Relaxed structures: Fm-3m Cu(111) on Pnma BiF3(010)

11 cells of Cu(111) on 2 of BiF3(010), with [2-31] along [100]; the film is strained by +2.7% and −4.9% in the plane and +0.9% along its normal. The learned potential PET-MAD placed the film on the substrate, for up to three pairs of terminations. DFT then relaxed up to 6 Å on each side of the interface, with the rest of the substrate held and the rest of the film rigid, and the same atoms of each slab alone.

The interface (Bi24Cu66F72), relaxed in r2SCAN+rVV10:
162
Lattice="0 6.7806 0 -8.7388 0 0 0 0 46.08" pbc="T T F"
F -4.871 1.042 6.618
F -0.502 1.042 6.618
F -6.063 4.439 6.62
F -1.693 4.439 6.62
Bi -6.155 2.595 7.905
Bi -1.786 2.595 7.905
Bi -4.777 5.985 7.899
Bi -0.408 5.985 7.899
F -6.862 0.024 7.961
F -2.493 0.024 7.961
F -8.434 3.41 7.956
F -4.064 3.41 7.956
F -4.825 1.081 9.244
F -0.455 1.081 9.244
F -6.1 4.474 9.242
F -1.731 4.474 9.242
F -6.965 2.291 10.212
F -2.596 2.291 10.212
F -8.325 5.68 10.217
F -3.956 5.68 10.217
Bi -8.444 0.844 11.515
Bi -4.075 0.844 11.515
F -4.665 3.293 11.522
F -0.296 3.293 11.522
Bi -6.856 4.236 11.517
Bi -2.487 4.236 11.517
F -6.254 6.684 11.523
F -1.885 6.684 11.523
F -6.981 2.28 12.831
F -2.611 2.28 12.831
F -8.312 5.67 12.831
F -3.943 5.67 12.831
F -4.796 1.111 13.803
F -0.427 1.111 13.803
F -6.127 4.501 13.803
F -1.758 4.501 13.803
F -6.854 0.097 15.103
F -2.485 0.097 15.103
Bi -6.259 2.506 15.103
Bi -1.89 2.506 15.103
F -8.439 3.488 15.103
F -4.069 3.488 15.103
Bi -4.664 5.897 15.103
Bi -0.295 5.897 15.103
F -4.796 1.111 16.404
F -0.427 1.111 16.404
F -6.127 4.501 16.404
F -1.758 4.501 16.404
F -6.981 2.28 17.376
F -2.611 2.28 17.376
F -8.312 5.67 17.376
F -3.943 5.67 17.376
Bi -8.444 0.884 18.676
Bi -4.074 0.884 18.676
F -4.669 3.293 18.676
F -0.3 3.293 18.676
Bi -6.849 4.274 18.676
Bi -2.48 4.274 18.676
F -6.254 6.683 18.676
F -1.885 6.683 18.676
F -6.981 2.28 19.977
F -2.611 2.28 19.977
F -8.312 5.67 19.977
F -3.943 5.67 19.977
F -4.796 1.111 20.949
F -0.427 1.111 20.949
F -6.127 4.501 20.949
F -1.758 4.501 20.949
F -6.876 0.097 22.235
F -2.482 0.102 22.229
Bi -6.2 2.51 22.228
Bi -0.271 5.89 22.196
Bi -1.894 2.505 22.258
F -8.472 3.5 22.278
F -4.075 3.451 22.284
Bi -4.641 5.98 22.324
F -4.822 1.096 23.485
F -1.778 4.556 23.524
F -0.426 1.073 23.578
F -6.203 4.498 23.607
F -7.029 2.303 24.543
F -2.555 2.344 24.516
F -3.975 5.574 24.509
F -8.317 5.681 24.581
Bi -2.579 4.239 25.659
Bi -8.421 0.863 25.78
F -4.658 3.192 25.811
F -0.229 3.411 25.801
Bi -6.864 4.24 25.766
F -6.331 6.759 25.81
F -1.995 6.72 26.149
Bi -4.092 0.837 26.509
F -7.003 2.236 27.132
F -4.221 5.356 27.097
F -2.468 2.48 27.174
F -8.281 5.777 27.169
Cu -7.34 1.907 29.229
Cu -4.163 4.965 29.216
Cu -8.118 6.189 29.22
Cu -5.736 0.059 29.303
Cu -3.392 0.652 29.301
Cu -0.988 1.251 29.335
Cu -4.946 2.481 29.291
Cu -2.557 3.113 29.256
Cu -0.195 3.734 29.347
Cu -1.779 5.604 29.324
Cu -6.532 4.348 29.369
Cu -8.248 0.828 31.293
Cu -5.07 3.916 31.316
Cu -2.704 4.515 31.305
Cu -0.305 5.161 31.337
Cu -6.673 5.779 31.339
Cu -1.92 0.216 31.358
Cu -5.878 1.448 31.353
Cu -3.491 2.068 31.354
Cu -1.121 2.671 31.356
Cu -7.471 3.278 31.352
Cu -4.29 6.358 31.353
Cu -6.791 0.38 33.405
Cu -4.407 0.994 33.396
Cu -2.026 1.614 33.413
Cu -8.38 2.22 33.393
Cu -5.99 2.853 33.393
Cu -3.61 3.47 33.4
Cu -1.227 4.082 33.388
Cu -7.586 4.694 33.395
Cu -5.207 5.304 33.397
Cu -2.817 5.916 33.398
Cu -0.434 6.552 33.386
Cu -2.977 0.563 35.466
Cu -0.593 1.179 35.466
Cu -6.949 1.796 35.466
Cu -4.565 2.412 35.466
Cu -2.182 3.028 35.466
Cu -8.538 3.645 35.466
Cu -6.154 4.261 35.466
Cu -3.771 4.878 35.466
Cu -1.388 5.494 35.466
Cu -7.743 6.111 35.466
Cu -5.36 6.727 35.466
Cu -1.546 0.129 37.512
Cu -7.902 0.746 37.512
Cu -5.518 1.362 37.512
Cu -3.135 1.979 37.512
Cu -0.752 2.595 37.512
Cu -7.107 3.211 37.512
Cu -4.724 3.828 37.512
Cu -2.341 4.444 37.512
Cu -8.696 5.061 37.512
Cu -6.313 5.677 37.512
Cu -3.929 6.293 37.512
Cu -6.475 0.312 39.553
Cu -4.092 0.928 39.553
Cu -1.709 1.545 39.553
Cu -8.064 2.161 39.553
Cu -5.681 2.778 39.553
Cu -3.298 3.394 39.553
Cu -0.914 4.01 39.553
Cu -7.27 4.627 39.553
Cu -4.886 5.243 39.553
Cu -2.503 5.86 39.553
Cu -0.12 6.476 39.553

The strained slab of Fm-3m Cu(111) alone (Cu66), relaxed in r2SCAN+rVV10:
66
Lattice="0 6.7806 0 -8.7388 0 0 0 0 24" pbc="T T F"
Cu -5.631 0.017 6.848
Cu -3.248 0.634 6.848
Cu -0.864 1.25 6.848
Cu -7.22 1.866 6.848
Cu -4.837 2.483 6.848
Cu -2.453 3.099 6.848
Cu -0.07 3.716 6.848
Cu -6.425 4.332 6.848
Cu -4.042 4.949 6.848
Cu -1.659 5.565 6.848
Cu -8.014 6.181 6.848
Cu -1.813 0.2 8.901
Cu -8.168 0.816 8.901
Cu -5.785 1.433 8.901
Cu -3.402 2.049 8.901
Cu -1.018 2.665 8.901
Cu -7.374 3.282 8.901
Cu -4.99 3.898 8.901
Cu -2.607 4.515 8.901
Cu -0.224 5.131 8.901
Cu -6.579 5.748 8.901
Cu -4.196 6.364 8.901
Cu -6.72 0.373 10.956
Cu -4.337 0.989 10.956
Cu -1.953 1.605 10.956
Cu -8.309 2.222 10.956
Cu -5.925 2.838 10.956
Cu -3.542 3.455 10.956
Cu -1.159 4.071 10.956
Cu -7.514 4.687 10.956
Cu -5.131 5.304 10.956
Cu -2.748 5.92 10.956
Cu -0.364 6.537 10.956
Cu -2.914 0.556 13.022
Cu -0.531 1.173 13.022
Cu -6.886 1.789 13.022
Cu -4.503 2.405 13.022
Cu -2.12 3.022 13.022
Cu -8.475 3.638 13.022
Cu -6.092 4.255 13.022
Cu -3.709 4.871 13.022
Cu -1.325 5.488 13.022
Cu -7.681 6.104 13.022
Cu -5.298 6.72 13.022
Cu -1.484 0.123 15.067
Cu -7.839 0.739 15.067
Cu -5.456 1.356 15.067
Cu -3.073 1.972 15.067
Cu -0.689 2.588 15.067
Cu -7.045 3.205 15.067
Cu -4.662 3.821 15.067
Cu -2.278 4.438 15.067
Cu -8.634 5.054 15.067
Cu -6.25 5.671 15.067
Cu -3.867 6.287 15.067
Cu -6.413 0.305 17.108
Cu -4.03 0.922 17.108
Cu -1.646 1.538 17.108
Cu -8.002 2.155 17.108
Cu -5.618 2.771 17.108
Cu -3.235 3.388 17.108
Cu -0.852 4.004 17.108
Cu -7.207 4.62 17.108
Cu -4.824 5.237 17.108
Cu -2.441 5.853 17.108
Cu -0.058 6.47 17.108
